Relaxed structures: Ia-3 Y2O3(110) on Fm-3m PbS(110)

2 cells of Y2O3(110) on 6 of PbS(110), with [001] along [1-1-1]; the film is strained by −2.7% and −2.7% in the plane and +2.6% along its normal. The learned potential PET-MAD placed the film on the substrate, for up to three pairs of terminations. DFT then relaxed up to 6 Å on each side of the interface, with the rest of the substrate held and the rest of the film rigid, and the same atoms of each slab alone.

The strained slab of Ia-3 Y2O3(110) alone (120 O and 80 Y atoms), relaxed in r2SCAN+rVV10:
200
Lattice="8.4066 5.9444 0 -8.4066 11.8888 0 0 0 30.72" pbc="T T F"
O -2.863 5.261 6.537
O -2.863 14.177 6.537
Y 2.794 7.619 6.574
O 6.92 7.98 6.579
O 2.793 9.784 6.596
Y -5.613 10.591 6.574
O -1.487 10.952 6.579
O -5.614 12.756 6.596
O 3.157 5.492 6.737
O -5.249 8.464 6.737
Y 0.613 1.277 6.783
Y 4.913 4.277 6.824
Y -3.494 7.249 6.824
Y 0.613 10.194 6.783
O 0.748 7.896 6.892
O -7.659 10.868 6.891
O 0.99 3.364 6.957
Y -1.056 4.18 7.012
O 0.991 12.28 6.958
Y -1.056 13.096 7.012
Y 4.178 10.232 8.214
Y -4.229 13.204 8.214
O 6.137 5.215 8.271
O -2.269 8.187 8.271
O 3.955 7.911 8.367
O -4.452 10.883 8.367
Y 1.973 4.499 8.493
O -0.012 5.473 8.54
Y 1.972 13.415 8.494
O -0.012 14.389 8.54
O 3.983 3.479 8.617
O -4.423 6.451 8.617
Y 6.18 7.427 8.582
Y -2.226 10.399 8.581
O -0.029 0.994 8.866
O -2.148 3.684 8.891
Y -0.201 7.609 8.883
O -0.029 9.91 8.866
O -2.148 12.601 8.891
Y -0.201 16.525 8.883
O 0.974 3.482 10.34
Y 5.004 4.647 10.272
Y -3.402 7.619 10.272
O 3.282 9.969 10.332
O 0.974 12.398 10.339
O -5.124 12.941 10.332
O 2.91 5.504 10.396
O -5.496 8.476 10.396
Y -0.9 4.635 10.511
Y 3.34 7.664 10.524
Y -5.066 10.636 10.524
Y -0.9 13.552 10.511
O 1.169 7.964 10.629
O -7.237 10.937 10.629
O -1.41 6.79 10.682
O 5.469 6.794 10.665
O -2.938 9.767 10.665
O -1.41 15.707 10.682
Y 1.084 1.339 10.774
Y 1.084 10.256 10.774
O -2.201 3.795 12.104
O -2.201 12.711 12.104
O 4.373 3.74 12.189
Y 2.145 4.332 12.161
O -4.034 6.713 12.189
Y 2.145 13.248 12.161
O -0.403 0.735 12.358
Y -0.107 7.447 12.426
O -0.403 9.651 12.358
Y 4.096 10.421 12.425
Y -4.311 13.394 12.425
Y -0.107 16.364 12.426
O 0.189 5.245 12.496
O 0.189 14.162 12.496
O 1.988 2.186 12.747
Y 6.047 7.596 12.691
O 3.818 8.186 12.662
Y -2.36 10.568 12.691
O 1.988 11.103 12.747
O -4.588 11.158 12.662
Y -1.279 4.649 14.077
Y -1.279 13.565 14.077
O 2.716 5.113 14.201
O -1.38 6.93 14.236
O -5.691 8.086 14.201
O 1.18 8.096 14.188
O -7.227 11.069 14.188
O -1.38 15.846 14.236
Y 0.697 1.33 14.346
Y 4.848 4.267 14.345
Y -3.559 7.239 14.345
Y 0.697 10.247 14.346
O -1.171 2.502 14.504
O -3.474 4.944 14.491
O 5.283 6.425 14.456
O -3.124 9.397 14.456
O -1.171 11.419 14.504
O -3.474 13.86 14.491
Y 3.17 7.281 14.614
Y -5.237 10.253 14.614
O 1.935 2.262 15.943
O 1.934 11.178 15.943
O -0.206 4.96 16.028
Y -0.019 7.258 15.999
O -0.206 13.877 16.028
Y -0.019 16.174 15.999
O 4.221 8.46 16.197
O -4.186 11.433 16.197
O -0.229 0.491 16.335
Y 1.994 4.478 16.265
Y 6.2 7.448 16.266
O -0.229 9.408 16.335
Y -2.207 10.42 16.266
Y 1.994 13.394 16.265
O 4.196 3.994 16.501
O -4.211 6.966 16.501
Y 4.007 10.612 16.53
Y -4.399 13.584 16.53
O 2.055 6.692 16.588
O -6.352 9.665 16.588
Y 0.822 1.673 17.917
Y 0.822 10.59 17.917
O 5.16 6.45 18.027
O -0.945 6.982 18.039
O -3.246 9.423 18.027
O -0.945 15.899 18.039
O -1.293 2.529 18.076
O -1.293 11.446 18.076
Y -0.859 4.686 18.184
Y 3.294 7.623 18.184
Y -5.113 10.595 18.184
Y -0.859 13.603 18.184
O 1.274 3.841 18.33
O -3.038 4.996 18.295
O 2.81 9.774 18.343
O -5.597 12.747 18.343
O 1.274 12.757 18.33
O -3.038 13.913 18.295
Y 5.267 4.302 18.453
Y -3.14 7.274 18.453
O 1.999 6.754 19.766
Y 6.359 7.303 19.847
O -6.407 9.726 19.766
Y -2.048 10.275 19.847
O 0.175 0.775 19.868
O 0.175 9.692 19.868
O 3.801 3.707 20.043
O -4.606 6.679 20.043
Y -0.115 7.448 20.088
Y 4.115 10.425 20.096
Y -4.292 13.397 20.096
Y -0.115 16.364 20.088
O 4.402 8.218 20.159
O -4.004 11.19 20.159
Y 1.835 4.63 20.338
Y 1.835 13.546 20.338
O -0.395 5.209 20.361
O 6.182 5.152 20.439
O -2.225 8.124 20.439
O -0.395 14.126 20.361
Y 2.957 7.645 21.755
Y -5.449 10.617 21.755
O -1.462 2.165 21.879
O -3.015 5.109 21.895
O 2.833 9.905 21.868
O -1.462 11.082 21.879
O -5.573 12.877 21.868
O -3.015 14.026 21.895
Y 0.671 1.325 22.037
Y 0.671 10.242 22.037
Y 4.91 4.28 22.1
Y -3.496 7.252 22.1
O 0.729 7.925 22.131
O -7.678 10.898 22.131
O 1.087 3.502 22.17
O 3.038 5.475 22.164
O -5.369 8.447 22.164
O 1.087 12.419 22.17
Y -1.016 4.367 22.451
Y -1.016 13.284 22.451
O 6.204 5.223 23.577
O 4.036 7.926 23.627
O -2.203 8.195 23.577
Y 4.248 10.189 23.628
O -4.371 10.898 23.627
Y -4.158 13.161 23.628
Y 2.048 4.524 23.783
Y 6.206 7.489 23.842
Y -2.201 10.461 23.842
Y 2.048 13.44 23.783
O 3.766 3.332 24.003
O 0.17 5.595 23.98
Y -0.225 7.73 24.039
O 3.766 12.248 24.003
O 0.17 14.511 23.98
Y -0.224 16.647 24.039
O 0.018 0.972 24.132
O 0.018 9.888 24.132
O -2.169 3.671 24.191
O -2.169 12.588 24.191

The interface (120 O, 66 Pb, 66 S and 80 Y atoms), relaxed in r2SCAN+rVV10:
332
Lattice="8.4066 5.9444 0 -8.4066 11.8888 0 0 0 56" pbc="T T F"
Pb 0.002 0.223 7.553
S -0.003 2.885 7.628
Pb -4.202 6.167 7.553
Pb 0.002 6.167 7.553
Pb 4.205 6.167 7.553
S -4.206 8.829 7.628
S -0.003 8.829 7.628
S 4.201 8.829 7.628
Pb -4.202 12.112 7.553
Pb 0.002 12.112 7.553
S -4.206 14.773 7.628
S -0.003 14.773 7.628
S -2.101 5.978 9.403
S 2.102 5.978 9.403
S 6.305 5.978 9.403
S -6.305 11.923 9.403
S -2.101 11.923 9.403
S 2.102 11.923 9.403
Pb -2.104 3.016 9.471
Pb 2.099 3.016 9.471
Pb -6.307 8.96 9.471
Pb -2.104 8.96 9.471
Pb 2.099 8.96 9.471
Pb -2.104 14.905 9.471
Pb -0.002 0.081 11.773
S 0.002 2.871 11.801
Pb -4.205 6.025 11.773
Pb -0.002 6.025 11.773
Pb 4.202 6.025 11.773
S -4.201 8.815 11.801
S 0.002 8.815 11.801
S 4.206 8.815 11.801
Pb -4.205 11.97 11.773
Pb -0.002 11.97 11.773
S -4.201 14.759 11.801
S 0.002 14.759 11.801
Pb -2.102 2.972 13.796
Pb 2.102 2.972 13.796
S -2.102 5.944 13.796
S 2.102 5.944 13.796
S 6.305 5.944 13.796
Pb -6.305 8.917 13.796
Pb -2.102 8.917 13.796
Pb 2.102 8.917 13.796
S -6.305 11.889 13.796
S -2.102 11.889 13.796
S 2.102 11.889 13.796
Pb -2.102 14.861 13.796
Pb 0 0 15.898
S 0 2.972 15.898
S 4.203 2.972 15.898
Pb -4.203 5.944 15.898
Pb 0 5.944 15.898
Pb 4.203 5.944 15.898
S -4.203 8.917 15.898
S 0 8.917 15.898
S 4.203 8.917 15.898
Pb -4.203 11.889 15.898
Pb 0 11.889 15.898
S 0 14.861 15.898
Pb -2.102 2.972 18
Pb 2.102 2.972 18
S -2.102 5.944 18
S 2.102 5.944 18
S 6.305 5.944 18
Pb -6.305 8.917 18
Pb -2.102 8.917 18
Pb 2.102 8.917 18
S -6.305 11.889 18
S -2.102 11.889 18
S 2.102 11.889 18
Pb -2.102 14.861 18
Pb 0 0 20.101
S 0 2.972 20.101
S 4.203 2.972 20.101
Pb -4.203 5.944 20.101
Pb 0 5.944 20.101
Pb 4.203 5.944 20.101
S -4.203 8.917 20.101
S 0 8.917 20.101
S 4.203 8.917 20.101
Pb -4.203 11.889 20.101
Pb 0 11.889 20.101
S 0 14.861 20.101
Pb -2.102 2.972 22.203
Pb 2.102 2.972 22.203
S -2.102 5.944 22.203
S 2.102 5.944 22.203
S 6.305 5.944 22.203
Pb -6.305 8.917 22.203
Pb -2.102 8.917 22.203
Pb 2.102 8.917 22.203
S -6.305 11.889 22.203
S -2.102 11.889 22.203
S 2.102 11.889 22.203
Pb -2.102 14.861 22.203
S -0.079 2.994 24.232
Pb 4.133 5.98 24.166
S -4.136 8.885 24.204
S 4.093 8.866 24.191
Pb 0.019 17.796 24.194
Pb -4.261 6.063 24.289
Pb -4.101 11.877 24.297
S -4.124 14.792 24.279
S 0.049 14.894 24.291
Pb -0.124 5.99 24.359
S 0.021 8.914 24.41
Pb 0.017 11.943 24.361
S 6.248 5.953 26.307
Pb 2.058 8.948 26.27
S 2.161 11.945 26.305
Pb -2.12 14.779 26.329
Pb 1.896 2.983 26.389
Pb -2.173 3.166 26.45
S 2.173 6.003 26.393
S -2.126 11.94 26.442
Pb -6.065 8.955 26.712
S -6.482 11.93 26.673
S -1.957 6.041 26.776
Pb -2.181 9.026 26.811
Pb 4.199 5.807 28.089
S -0.177 2.895 28.179
S 4.149 2.932 28.227
Pb 8.172 5.901 28.248
Pb 0.156 12.207 28.277
S -0.025 8.998 28.589
S 0.374 14.963 28.596
Pb -0.15 6.094 28.763
S 4.47 8.522 28.824
S -4.165 9.096 28.883
Pb -4.768 12.218 29.092
Pb 2.866 10.421 29.476
O -6.529 11.894 30.646
O -1.588 6.167 30.651
O 0.162 12.113 30.718
Y -3.729 6.977 30.761
O 0.145 3.304 30.927
Y 4.569 3.68 30.87
O -1.739 15.105 30.948
Y -1.932 3.817 30.971
O 1.971 9.107 31.042
Y -6.161 9.683 30.975
O 2.753 4.869 31.106
Y 2.538 6.996 31.137
Y -1.86 12.892 31.154
Y 0.089 1.217 31.331
Y -0.078 10.011 31.304
O 4.34 10.784 31.273
O -4.052 13.471 31.291
O 2.703 13.527 31.268
O 6.339 7.648 31.401
O -2.155 10.751 31.442
Y 1.178 4.163 32.563
Y 1.147 12.967 32.645
O 1.108 6.466 32.728
O -4.892 10.447 32.683
O 5.123 4.583 32.846
O -3.203 7.546 32.767
O 3.663 7.635 32.816
O 1.031 15.254 32.762
Y -1.111 6.684 32.884
Y 3.118 9.794 32.949
Y -5.277 12.609 32.898
O 1.328 1.954 33.045
O -1.112 4.454 33.046
Y -1.133 15.642 32.952
O 7.769 5.892 33.09
O -0.735 8.845 33.08
O 1.193 10.839 33.081
O -1.059 13.327 33.113
Y 5.654 6.735 33.232
Y -2.836 9.739 33.21
O 4.366 10.669 34.536
O -4.068 13.595 34.489
O 2.187 4.447 34.62
Y 2.41 6.731 34.607
Y -6.035 9.663 34.559
O 2.214 13.315 34.617
O 6.673 7.939 34.81
O -1.777 10.905 34.808
Y 0.244 0.986 34.863
Y 4.396 3.941 34.858
Y -3.974 6.928 34.858
O 2.202 8.891 34.911
Y 0.197 9.877 34.86
O -6.196 11.822 34.912
Y -1.96 4.149 35.106
O -1.763 6.449 35.072
Y -1.987 13.057 35.136
O -1.813 15.345 35.117
O 4.458 6.164 35.2
O -3.963 9.14 35.176
Y 3.244 10.06 36.506
Y -5.162 13.032 36.506
O 7.583 5.921 36.616
O 1.478 6.452 36.628
O -0.823 8.893 36.616
O 1.478 15.369 36.628
O 1.129 1.999 36.665
O 1.13 10.916 36.665
Y 1.564 4.156 36.773
Y 5.717 7.093 36.774
Y -2.69 10.066 36.774
Y 1.564 13.073 36.773
O 3.697 3.311 36.919
O -0.615 4.467 36.884
O 5.233 9.245 36.932
O -3.174 12.217 36.932
O 3.697 12.228 36.919
O -0.615 13.383 36.884
Y -0.717 6.745 37.043
Y -0.717 15.661 37.043
Y 0.365 0.83 38.428
O 4.425 6.237 38.372
O -3.982 9.209 38.372
Y 0.365 9.746 38.428
O 2.592 9.155 38.456
O -5.814 12.127 38.456
O -2.184 6.149 38.625
O -2.184 15.066 38.625
Y -1.888 3.945 38.694
Y 2.316 6.92 38.693
Y -6.091 9.892 38.693
Y -1.888 12.862 38.694
O 6.815 7.688 38.764
O -1.592 10.66 38.764
O 2.038 4.684 38.929
O 2.038 13.6 38.929
Y 4.266 4.093 38.959
Y -4.14 7.066 38.959
O 0.208 7.601 39.014
O 0.208 16.518 39.014
Y 5.347 7.091 40.344
Y -3.06 10.063 40.344
O 0.935 1.611 40.468
O -0.601 4.594 40.455
O 5.246 9.372 40.503
O 0.935 10.528 40.468
O -3.161 12.345 40.503
O -0.601 13.511 40.455
Y -1.083 6.745 40.613
Y 3.067 9.681 40.612
Y -5.339 12.654 40.612
Y -1.084 15.661 40.613
O 3.502 2.923 40.723
O 3.502 11.84 40.723
O 5.455 4.945 40.771
O 3.152 7.386 40.758
O -2.952 7.917 40.771
O -5.254 10.358 40.758
Y 1.389 3.779 40.881
Y 1.389 12.695 40.881
O 0.154 7.676 42.21
O 0.154 16.593 42.21
Y -1.8 3.756 42.266
O 6.42 7.402 42.295
O -1.987 10.375 42.295
Y -1.8 12.673 42.266
Y 0.214 0.976 42.533
Y 4.419 3.946 42.533
O 2.44 4.958 42.465
Y -3.988 6.918 42.533
Y 0.214 9.892 42.533
O 2.44 13.875 42.465
O -2.009 5.906 42.602
O -2.009 14.823 42.602
Y 2.227 7.11 42.797
O 2.415 9.408 42.768
Y -6.18 10.082 42.797
O -5.991 12.38 42.768
O 0.274 3.19 42.855
O 0.274 12.107 42.855
Y -0.945 7.105 44.187
Y -0.945 16.022 44.187
O 3.362 2.94 44.275
O 5.329 4.98 44.327
O -3.078 7.952 44.327
O 5.66 9.423 44.291
O 3.362 11.856 44.275
O -2.747 12.395 44.291
Y 5.768 7.128 44.434
Y -2.639 10.101 44.434
Y 1.499 4.133 44.453
Y 1.499 13.049 44.453
O 1.038 6.285 44.616
O 7.921 6.305 44.627
O 3.587 7.439 44.563
O -0.485 9.277 44.627
O -4.819 10.411 44.563
O 1.038 15.202 44.616
Y 3.478 9.703 44.688
Y -4.929 12.675 44.688
O 0.191 3.272 46.073
Y 4.54 3.813 46.081
O -1.637 6.179 46.098
Y -3.867 6.785 46.081
O 0.191 12.188 46.073
O -1.637 15.096 46.098
O 2.037 9.128 46.339
O -6.369 12.1 46.339
Y -1.912 3.939 46.382
O 2.584 4.695 46.424
Y -1.912 12.856 46.382
O 2.584 13.612 46.424
Y 2.323 6.892 46.468
Y -6.084 9.864 46.468
O 6.2 7.621 46.596
O -2.207 10.593 46.596
O 4.395 10.586 46.684
O -4.011 13.558 46.684
Y 0.063 1.108 46.751
Y 0.063 10.025 46.751
Y 1.017 4.137 47.957
O 0.933 6.342 48.006
Y 1.017 13.054 47.957
O 0.933 15.258 48.006
O 5.118 4.596 48.07
O -3.288 7.568 48.07
Y 3.108 9.74 48.138
Y -5.298 12.713 48.138
Y -1.161 6.685 48.183
O 3.651 7.673 48.224
O -4.756 10.646 48.224
Y -1.161 15.602 48.183
O 1.44 2.073 48.43
O -1.15 4.451 48.38
O 7.583 5.908 48.374
Y 5.539 6.619 48.397
O -0.823 8.88 48.374
Y -2.867 9.591 48.397
O 1.44 10.989 48.43
O -1.15 13.368 48.38

The strained slab of Ia-3 Y2O3(110) alone (120 O and 80 Y atoms), relaxed in r2SCAN+rVV10:
200
Lattice="8.4066 5.9444 0 -8.4066 11.8888 0 0 0 30.72" pbc="T T F"
O 0.153 3.279 6.526
O 0.153 12.196 6.526
O -1.656 6.223 6.591
O -1.656 15.14 6.591
Y 4.636 3.757 6.689
Y -3.77 6.73 6.689
O 1.809 8.979 6.72
O -6.598 11.951 6.72
O 2.76 4.84 6.75
O 2.761 13.756 6.75
Y -1.861 3.951 6.886
Y 2.371 6.966 6.941
Y -6.036 9.938 6.941
Y -1.861 12.868 6.886
Y 0.038 1.21 7.101
O 6.237 7.706 7.094
Y 0.039 10.127 7.101
O -2.17 10.678 7.094
O 4.415 10.66 7.163
O -3.992 13.632 7.163
Y 1.199 4.131 8.27
Y 1.199 13.047 8.27
O 5.146 4.58 8.591
O 1.089 6.398 8.551
O -3.26 7.552 8.591
O 3.598 7.579 8.556
Y 3.092 9.741 8.632
O -4.808 10.552 8.556
Y -5.315 12.714 8.632
O 1.089 15.315 8.551
Y -1.102 6.732 8.686
Y -1.102 15.649 8.686
O 1.235 1.999 8.824
O -1.02 4.443 8.845
O 1.235 10.915 8.824
O -1.02 13.36 8.846
O 7.705 5.912 8.853
O -0.701 8.884 8.853
Y 5.619 6.773 8.971
Y -2.787 9.745 8.971
O 4.342 10.653 10.282
O -4.065 13.626 10.282
O 2.209 4.434 10.36
Y 2.404 6.726 10.382
Y -6.003 9.698 10.382
O 2.209 13.351 10.36
Y 0.218 1.002 10.627
Y 4.409 3.949 10.635
Y -3.998 6.921 10.635
O 6.639 7.955 10.559
Y 0.218 9.919 10.627
O -1.767 10.927 10.559
O 2.185 8.889 10.675
O -6.221 11.861 10.675
Y -1.98 4.16 10.878
O -1.784 6.448 10.852
Y -1.98 13.076 10.878
O -1.785 15.364 10.852
O 4.464 6.173 10.951
O -3.943 9.145 10.951
Y 3.239 10.073 12.268
Y -5.168 13.045 12.268
O 1.124 2.012 12.427
O 7.578 5.934 12.378
O 1.472 6.465 12.39
O -0.829 8.906 12.378
O 1.124 10.928 12.427
O 1.472 15.382 12.39
Y 1.558 4.169 12.535
Y 5.711 7.106 12.535
Y -2.695 10.078 12.535
Y 1.558 13.085 12.535
O -0.621 4.479 12.646
O -0.621 13.396 12.646
O 3.691 3.324 12.681
O 5.227 9.257 12.694
O -3.179 12.23 12.694
O 3.691 12.24 12.681
Y -0.722 6.758 12.804
Y -0.722 15.674 12.804
O 4.419 6.25 14.133
O -3.987 9.222 14.133
Y 0.359 0.843 14.19
O 2.587 9.168 14.218
Y 0.359 9.759 14.19
O -5.82 12.14 14.218
O -2.189 6.162 14.387
O -2.189 15.079 14.387
Y -1.893 3.958 14.455
Y 2.31 6.932 14.454
O 6.81 7.7 14.525
Y -6.097 9.904 14.454
O -1.597 10.673 14.525
Y -1.893 12.875 14.455
Y 4.261 4.106 14.72
O 2.032 4.697 14.691
Y -4.146 7.078 14.72
O 2.032 13.613 14.691
O 0.202 7.614 14.776
O 0.202 16.53 14.776
Y 5.341 7.104 16.106
Y -3.065 10.076 16.106
O 0.93 1.624 16.23
O -0.606 4.607 16.216
O 0.93 10.541 16.23
O -0.606 13.524 16.216
O 5.24 9.385 16.265
O -3.166 12.357 16.265
Y -1.089 6.758 16.375
Y 3.062 9.694 16.374
Y -5.345 12.666 16.374
Y -1.089 15.674 16.375
O 3.497 2.936 16.485
O 5.449 4.957 16.533
O 3.147 7.399 16.52
O -2.957 7.929 16.533
O -5.26 10.371 16.52
O 3.497 11.852 16.485
Y 1.384 3.792 16.643
Y 1.384 12.708 16.643
Y -1.805 3.769 18.028
O 0.148 7.689 17.972
Y -1.805 12.685 18.028
O 0.148 16.606 17.972
O 6.414 7.415 18.057
O -1.992 10.387 18.057
O 2.435 4.971 18.226
O 2.435 13.888 18.226
Y 0.208 0.989 18.294
Y 4.414 3.959 18.295
Y -3.993 6.931 18.295
Y 0.208 9.905 18.294
O -2.015 5.919 18.364
O -2.015 14.835 18.364
O 2.41 9.421 18.53
O -5.997 12.393 18.53
O 0.269 3.203 18.617
Y 2.221 7.122 18.559
Y -6.185 10.095 18.559
O 0.269 12.12 18.617
Y -0.95 7.118 19.949
Y -0.95 16.034 19.949
O 3.357 2.952 20.037
O 3.357 11.869 20.037
O 5.324 4.993 20.089
O -3.083 7.965 20.089
O 5.654 9.435 20.053
O -2.752 12.408 20.053
Y 1.493 4.146 20.215
Y 5.762 7.141 20.195
Y -2.644 10.113 20.195
Y 1.493 13.062 20.215
O 3.582 7.452 20.325
O -4.825 10.424 20.325
O 1.033 6.298 20.378
O 7.916 6.317 20.389
O -0.491 9.29 20.389
O 1.033 15.214 20.378
Y 3.472 9.716 20.45
Y -4.934 12.688 20.45
O 0.185 3.284 21.835
Y 4.534 3.826 21.842
Y -3.873 6.798 21.842
O 0.185 12.201 21.835
O -1.643 6.192 21.859
O -1.643 15.108 21.859
Y -1.917 3.952 22.144
O 2.032 9.141 22.101
O -6.375 12.113 22.101
Y -1.917 12.868 22.144
O 2.579 4.708 22.186
Y 2.317 6.905 22.229
Y -6.089 9.877 22.229
O 2.579 13.624 22.186
O 6.194 7.634 22.358
O -2.212 10.606 22.358
O 4.39 10.599 22.446
O -4.017 13.571 22.446
Y 0.058 1.121 22.513
Y 0.058 10.038 22.513
Y 1.011 4.15 23.719
Y 1.011 13.067 23.719
O 5.113 4.609 23.832
O 0.928 6.354 23.767
O -3.294 7.581 23.832
O 0.927 15.271 23.767
Y -1.167 6.698 23.945
Y 3.103 9.753 23.899
Y -5.304 12.725 23.899
Y -1.167 15.615 23.945
O 3.645 7.686 23.986
O -4.761 10.658 23.986
O -1.156 4.464 24.142
O 7.578 5.921 24.135
O -0.829 8.893 24.135
O -1.156 13.381 24.142
O 1.434 2.086 24.191
Y 5.534 6.632 24.159
Y -2.873 9.604 24.159
O 1.434 11.002 24.191
